Relaxed crystal structures

Zn2BeSe3 (Cmc21), relaxed in r2SCAN+rVV10:
{"group": "Cmc2_1", "cell": {"a": 11.578, "b": 6.692, "c": 6.344}, "sites": [["Zn", "8b", 0.163, 0.1697, 0], ["Be", "4a", 0, 0.3404, 0.503], ["Se", "8b", 0.1562, 0.1779, 0.6159], ["Se", "4a", 0, 0.3548, 0.147]]}

Zn2BeTe2Se (Cmc21), relaxed in r2SCAN+rVV10:
{"group": "Cmc2_1", "cell": {"a": 12.301, "b": 7.037, "c": 6.668}, "sites": [["Zn", "8b", 0.1554, 0.1792, 0], ["Be", "4a", 0, 0.3594, 0.4773], ["Te", "8b", 0.1555, 0.18, 0.6073], ["Se", "4a", 0, 0.3588, 0.1346]]}

Zn2GaPS2 (Cmc21), relaxed in r2SCAN:
{"group": "Cmc2_1", "cell": {"a": 11.48, "b": 6.622, "c": 6.285}, "sites": [["Zn", "8b", 0.1636, 0.1704, 0], ["Ga", "4a", 0, 0.3418, 0.5004], ["S", "8b", 0.1652, 0.1681, 0.6227], ["P", "4a", 0, 0.3322, 0.1316]]}

Zn2GaAsS2 (Cmc21), relaxed in r2SCAN:
{"group": "Cmc2_1", "cell": {"a": 11.62, "b": 6.703, "c": 6.377}, "sites": [["Zn", "8b", 0.1686, 0.1663, 0], ["Ga", "4a", 0, 0.3343, 0.5122], ["S", "8b", 0.1663, 0.1663, 0.6274], ["As", "4a", 0, 0.3283, 0.1357]]}

Zn2AlAsSe2 (Cmc21), relaxed in r2SCAN+rVV10:
{"group": "Cmc2_1", "cell": {"a": 11.936, "b": 6.913, "c": 6.559}, "sites": [["Zn", "8b", 0.1608, 0.1735, 0], ["Al", "4a", 0, 0.3382, 0.502], ["Se", "8b", 0.1655, 0.1665, 0.6219], ["As", "4a", 0, 0.3368, 0.1338]]}

Zn2AlPTe2 (Cmc21), relaxed in r2SCAN:
{"group": "Cmc2_1", "cell": {"a": 12.538, "b": 7.207, "c": 6.808}, "sites": [["Zn", "8b", 0.1487, 0.1868, 0], ["Al", "4a", 0, 0.3623, 0.4653], ["Te", "8b", 0.1633, 0.1691, 0.6096], ["P", "4a", 0, 0.3457, 0.118]]}

Zn2AlSbS2 (Cmc21), relaxed in r2SCAN:
{"group": "Cmc2_1", "cell": {"a": 11.858, "b": 6.91, "c": 6.586}, "sites": [["Zn", "8b", 0.1749, 0.1627, 0], ["Al", "4a", 0, 0.3041, 0.5424], ["S", "8b", 0.1688, 0.1595, 0.6355], ["Sb", "4a", 0, 0.3312, 0.1474]]}

ZnAl2As2Se (Cmc21), relaxed in r2SCAN+rVV10:
{"group": "Cmc2_1", "cell": {"a": 11.948, "b": 6.922, "c": 6.569}, "sites": [["Al", "8b", 0.1698, 0.1638, 0], ["Zn", "4a", 0, 0.3199, 0.5029], ["As", "8b", 0.1677, 0.1651, 0.629], ["Se", "4a", 0, 0.3319, 0.1192]]}

ZnGa2P2S (Cmc21), relaxed in r2SCAN:
{"group": "Cmc2_1", "cell": {"a": 11.515, "b": 6.642, "c": 6.314}, "sites": [["Ga", "8b", 0.1708, 0.1633, 0], ["Zn", "4a", 0, 0.3271, 0.5004], ["P", "8b", 0.1665, 0.1665, 0.6288], ["S", "4a", 0, 0.3302, 0.1199]]}

ZnAl2As2Te (Cmc21), relaxed in r2SCAN+rVV10:
{"group": "Cmc2_1", "cell": {"a": 12.302, "b": 7.098, "c": 6.721}, "sites": [["Al", "8b", 0.1791, 0.1551, 0], ["Zn", "4a", 0, 0.3021, 0.5276], ["As", "8b", 0.1702, 0.1628, 0.6358], ["Te", "4a", 0, 0.3298, 0.1303]]}

Zn2AlPSe2 (Cmc21), relaxed in r2SCAN+rVV10:
{"group": "Cmc2_1", "cell": {"a": 11.812, "b": 6.827, "c": 6.467}, "sites": [["Zn", "8b", 0.1564, 0.1779, 0], ["Al", "4a", 0, 0.3456, 0.4907], ["Se", "8b", 0.1645, 0.1678, 0.6173], ["P", "4a", 0, 0.34, 0.1292]]}
